Relaxed point defects in Sc3V2Si3 (P63/mcm)

Each is one defect in a periodic cell, named by the atoms that it adds and removes. Nearby atoms may have rearranged, and its site needn't be the most stable one. Unless it was free, the lattice is the bulk crystal's, which may come from another functional.

One Sc vacancy (Sc23Si24V16), relaxed in r2SCAN:
63
Lattice="-7.6683 0 5.2297 -7.6683 0 -5.2297 0 -13.2799 0" pbc="T T T"
Sc -8.612 -11.626 -3.922
Si -6.123 -10.682 -3.923
Si -6.929 -6.64 -3.922
Si -6.123 -2.598 -3.923
Sc -8.612 -1.654 -3.922
V -3.825 -11.066 -2.605
V -7.657 -8.86 -2.618
V -7.657 -4.42 -2.618
V -3.825 -2.214 -2.605
Sc -6.703 -11.638 -1.325
Si -9.191 -10.625 -1.309
Si -13.041 -9.296 -1.315
Si -5.372 -9.296 -1.3
Sc -10.553 -8.279 -1.307
Sc -2.885 -8.279 -1.308
Sc -13.363 -6.64 -1.307
Si -8.396 -6.64 -1.317
Sc -5.695 -6.64 -1.308
Sc -10.553 -5.001 -1.307
Sc -2.885 -5.001 -1.308
Si -13.041 -3.983 -1.315
Si -5.372 -3.983 -1.3
Si -9.191 -2.655 -1.309
Sc -6.703 -1.642 -1.325
Si -12.229 0 -1.307
Sc -9.581 0 -1.255
Si -4.561 0 -1.309
V -11.493 -11.066 -0.01
V -3.828 -11.068 0.006
V -15.325 -8.86 0.003
V -7.663 -8.85 -0.002
V -15.325 -4.42 0.003
V -7.663 -4.43 -0.002
V -11.493 -2.214 -0.01
V -3.828 -2.212 0.006
Sc -8.638 -11.652 1.307
Si -6.139 -10.625 1.307
Si -9.956 -9.296 1.307
Si -2.282 -9.295 1.307
Sc -12.457 -8.297 1.307
Sc -4.775 -8.278 1.307
Sc -9.637 -6.64 1.307
Si -6.931 -6.64 1.308
Sc -1.96 -6.64 1.307
Sc -12.457 -4.983 1.307
Sc -4.775 -5.001 1.307
Si -9.956 -3.984 1.307
Si -2.282 -3.985 1.307
Si -6.139 -2.655 1.307
Sc -8.638 -1.628 1.307
Si -10.913 0 1.308
Sc -5.815 0 1.307
Si -3.097 0 1.308
V -3.828 -11.068 2.609
V -7.663 -8.85 2.617
V -7.663 -4.43 2.617
V -3.828 -2.212 2.609
Sc -6.703 -11.638 3.94
Si -9.191 -10.625 3.924
Si -8.396 -6.64 3.931
Si -9.191 -2.655 3.924
Sc -6.703 -1.642 3.94
Sc -9.581 0 3.871

One V vacancy (Sc24Si24V15, net moment 2.2 μB), relaxed in r2SCAN:
63
Lattice="-7.6683 0 5.2297 -7.6683 0 -5.2297 0 -13.2799 0" pbc="T T T"
Sc -8.616 -11.615 -3.933
Si -6.124 -2.658 -3.918
Sc -8.612 -1.64 -3.921
Sc -5.809 0 -3.918
Si -6.069 -10.646 -3.825
Si -6.931 -6.564 -3.843
V -3.834 -11.121 -2.615
V -7.661 -8.838 -2.645
V -7.664 -4.404 -2.598
V -3.834 -2.21 -2.615
Si -13.002 -9.346 -1.415
Sc -9.536 -13.277 -1.314
Sc -6.733 -11.655 -1.29
Si -9.233 -10.615 -1.337
Si -5.355 -9.32 -1.328
Sc -10.577 -8.257 -1.288
Sc -2.866 -8.299 -1.302
Sc -13.406 -6.655 -1.29
Si -8.394 -6.62 -1.319
Sc -5.687 -6.644 -1.307
Sc -10.562 -5.005 -1.316
Sc -2.891 -5.002 -1.304
Si -13.049 -3.985 -1.317
Si -5.371 -3.973 -1.292
Si -9.221 -2.659 -1.301
Sc -6.729 -1.637 -1.303
Si -12.238 -0.006 -1.301
Si -4.567 -0.013 -1.292
V -11.524 -11.067 -0.003
V -3.813 -11.067 0.003
V -7.668 -8.847 0
V -7.668 -4.424 0
V 0 -4.432 0
V -11.509 -2.212 -0.001
V -3.828 -2.212 0.001
Sc -5.8 -13.277 1.314
Sc -8.603 -11.655 1.29
Si -6.103 -10.615 1.337
Si -9.981 -9.32 1.328
Sc -12.471 -8.299 1.302
Sc -4.76 -8.257 1.288
Sc -1.931 -6.655 1.29
Sc -9.649 -6.644 1.307
Si -6.942 -6.62 1.319
Sc -12.446 -5.002 1.304
Sc -4.775 -5.005 1.316
Si -9.965 -3.973 1.292
Si -2.288 -3.985 1.317
Si -6.115 -2.659 1.301
Sc -8.607 -1.637 1.303
Si -10.77 -0.013 1.292
Si -3.099 -0.006 1.301
Si -2.334 -9.346 1.415
V -3.834 -11.097 2.615
V -7.676 -8.838 2.645
V -7.673 -4.404 2.598
V -3.834 -2.213 2.615
Si -9.268 -10.646 3.825
Si -8.405 -6.564 3.843
Sc -6.721 -11.615 3.933
Si -9.212 -2.658 3.918
Sc -6.725 -1.64 3.921
Sc -9.527 0 3.918

One Si vacancy (Sc24Si23V16), relaxed in r2SCAN:
63
Lattice="-7.6683 0 5.2297 -7.6683 0 -5.2297 0 -13.2799 0" pbc="T T T"
Si -6.114 -10.629 -3.979
Si -6.951 -6.622 -3.954
Sc -8.59 -11.651 -3.909
Si -6.127 -2.664 -3.924
Sc -8.616 -1.662 -3.931
Sc -5.794 0.001 -3.909
V -7.704 -8.799 -2.654
V -11.466 -11.077 -2.596
V -7.685 -4.435 -2.619
V -3.847 -2.207 -2.615
Sc -9.485 -13.266 -1.307
Si -4.571 -13.261 -1.307
Sc -6.54 -11.337 -1.307
Si -9.163 -10.613 -1.307
Si -13.045 -9.308 -1.307
Sc -10.573 -8.279 -1.307
Sc -2.9 -8.317 -1.307
Sc -5.758 -6.653 -1.307
Sc -13.376 -6.645 -1.307
Si -8.435 -6.622 -1.307
Sc -10.575 -4.992 -1.307
Sc -2.924 -5.027 -1.307
Si -13.06 -3.981 -1.307
Si -5.405 -3.989 -1.307
Si -9.206 -2.651 -1.307
Sc -6.723 -1.607 -1.307
Si -12.211 -0.016 -1.307
V -11.466 -11.077 -0.019
V -3.773 -11.101 0.035
V -7.704 -8.799 0.039
V -7.685 -4.435 0.004
V -0.012 -4.433 -0.003
V -11.505 -2.222 -0.001
V -3.847 -2.207 0
Sc -8.59 -11.651 1.294
Si -9.969 -9.3 1.315
Si -2.301 -9.3 1.3
Sc -12.471 -8.305 1.293
Sc -4.802 -8.305 1.322
Sc -9.663 -6.65 1.314
Sc -1.994 -6.65 1.301
Si -6.951 -6.622 1.339
Sc -12.46 -5.02 1.313
Sc -4.792 -5.02 1.302
Si -9.976 -3.992 1.321
Si -2.308 -3.992 1.294
Si -6.127 -2.664 1.309
Sc -8.616 -1.662 1.316
Si -10.753 -0.02 1.277
Sc -5.794 0.001 1.294
Si -3.085 -0.02 1.338
Si -6.114 -10.629 1.364
V -11.441 -11.101 2.58
V -7.68 -8.844 2.63
V -7.68 -4.433 2.618
V -3.837 -2.222 2.615
Sc -6.708 -11.657 3.922
Si -9.193 -10.637 3.922
Si -8.425 -6.643 3.922
Si -9.224 -2.677 3.922
Sc -6.726 -1.637 3.922
Sc -9.528 -0.011 3.922
V -7.68 -8.844 5.214
